Relaxed crystal structures

FeCoSn4 (I422), relaxed in r2SCAN:
{"group": "I422", "cell": {"a": 6.557, "c": 5.315}, "sites": [["Fe", "2a", 0, 0, 0], ["Co", "2b", 0, 0, 0.5], ["Sn", "8j", 0.3375, 0.8375, 0.25]]}
